Relaxed structures from a DFT study of HBr adsorbed on bare Cu(100)

They can include metastable forms and reference structures, such as a clean host or a free molecule. Learned potentials proposed many of the starting structures, and made any amorphous part.

A slab (BrCu64H), relaxed in vdW-DF2 with the first 32 atoms held:
66
Lattice="10.6168 0 0 0 10.6168 0 0 0 23.1946" pbc="T T F"
Cu 1.327 1.327 5.271
Cu 3.981 1.327 5.271
Cu 6.636 1.327 5.271
Cu 9.289 1.327 5.271
Cu 1.327 3.981 5.271
Cu 3.981 3.981 5.271
Cu 6.636 3.981 5.271
Cu 9.289 3.981 5.271
Cu 1.327 6.636 5.271
Cu 3.981 6.636 5.271
Cu 6.636 6.636 5.271
Cu 9.289 6.636 5.271
Cu 1.327 9.289 5.271
Cu 3.981 9.289 5.271
Cu 6.636 9.289 5.271
Cu 9.289 9.289 5.271
Cu 0 0 7.148
Cu 2.655 0 7.148
Cu 5.308 0 7.148
Cu 7.963 0 7.148
Cu 0 2.655 7.148
Cu 2.655 2.655 7.148
Cu 5.308 2.655 7.148
Cu 7.963 2.655 7.148
Cu 0 5.308 7.148
Cu 2.655 5.308 7.148
Cu 5.308 5.308 7.148
Cu 7.963 5.308 7.148
Cu 0 7.963 7.148
Cu 2.655 7.963 7.148
Cu 5.308 7.963 7.148
Cu 7.963 7.963 7.148
Cu 3.982 1.327 8.927
Cu 1.318 1.327 9.02
Cu 6.644 1.327 9.02
Cu 9.29 1.327 9.031
Cu 3.982 4 9.047
Cu 9.29 3.974 9.017
Cu 1.342 6.636 9.045
Cu 3.982 6.636 9.022
Cu 6.62 6.636 9.045
Cu 9.29 6.636 9.02
Cu 3.981 9.272 9.047
Cu 9.29 9.297 9.017
Cu 1.357 3.975 9.068
Cu 6.606 3.975 9.068
Cu 1.356 9.297 9.068
Cu 6.606 9.297 9.068
Cu 7.985 5.306 10.845
Cu 10.594 5.306 10.845
Cu 7.985 7.965 10.845
Cu 10.594 7.965 10.845
Cu 0.005 0.003 10.854
Cu 2.674 0.043 10.889
Cu 5.289 0.042 10.889
Cu 7.958 0.003 10.854
Cu 2.674 2.612 10.89
Cu 5.289 2.612 10.89
Cu 0.005 2.652 10.854
Cu 7.958 2.652 10.854
Cu 2.601 5.251 10.901
Cu 5.362 5.251 10.901
Cu 2.6 8.021 10.901
Cu 5.362 8.02 10.901
H 3.981 1.332 11.529
Br 3.98 6.635 12.837
